Monoclinic La3Y5Ge3Se5 from first principles

This crystal was built from La8Ge3Se5 (R-3m; itself a constructed crystal) by replacing 62.5% of the La by Y in an ordered pattern.

Structure relaxed by PBEsol in the program VASP. Relaxed separately: the machine-learned potential PET-OMat-S.

Computing times, on virtual CPUs of a shared Intel Xeon server
Method | k-points | One run
PBEsol (VASP) | 5×5×5 | not given
r2SCAN (GPAW) | 5×5×5 | 85 min on 8 CPUs
PET-OMat-S | n/a | under 1 s on 1 CPU
One run is the wall time to compute the 16-atom cell from scratch, at fixed geometry with those k-points, plus any analysis of its bands, orbitals and charges, which differs between methods.

The density of states is a broadened average over interpolated bands, and can be 20% or more from the value at the Fermi level itself.

The crystal is monoclinic (Cm). Its primitive cell in fractional coordinates:
a, b, c = 8.329, 8.329, 8.329 Å; α, β, γ = 60.17°, 60.06°, 60.06°
Ge 0.9965 0.003 0.4972
Ge 0.4988 0.9999 0.9999
Ge 0.9965 0.4972 0.003
Se 0.9933 0.0052 0.0052
Se 0.5037 0.4949 0.4949
Se 0.5067 0.4924 0.0075
Se 0.9988 0.5 0.5
Se 0.5067 0.0075 0.4924
La 0.2483 0.2494 0.2494
La 0.7508 0.7505 0.7505
La 0.2452 0.75 0.75
Y 0.2488 0.7628 0.2498
Y 0.7489 0.2377 0.7497
Y 0.2488 0.2498 0.7628
Y 0.7489 0.7497 0.2377
Y 0.7593 0.25 0.25

At 0 K, PET-OMat-S finds no imaginary vibration at the zone centre. Its PBEsol energy of mixing from La8Ge3Se5 and Y8Ge3Se5 in the R-3m structure is +37 meV/atom.

Property | Method and value
Formation energy (eV/atom) | PBEsol gives −1.571, PET-OMat-S gives −1.546
Volume per atom (Å³) | PBEsol gives 25.59, PET-OMat-S gives 26.73
Bulk modulus (GPa) | PET-OMat-S gives 64
Density of states within 0.4 eV of E_F (states/eV per atom) | PBEsol gives 0.31

It has no band gap in PBEsol.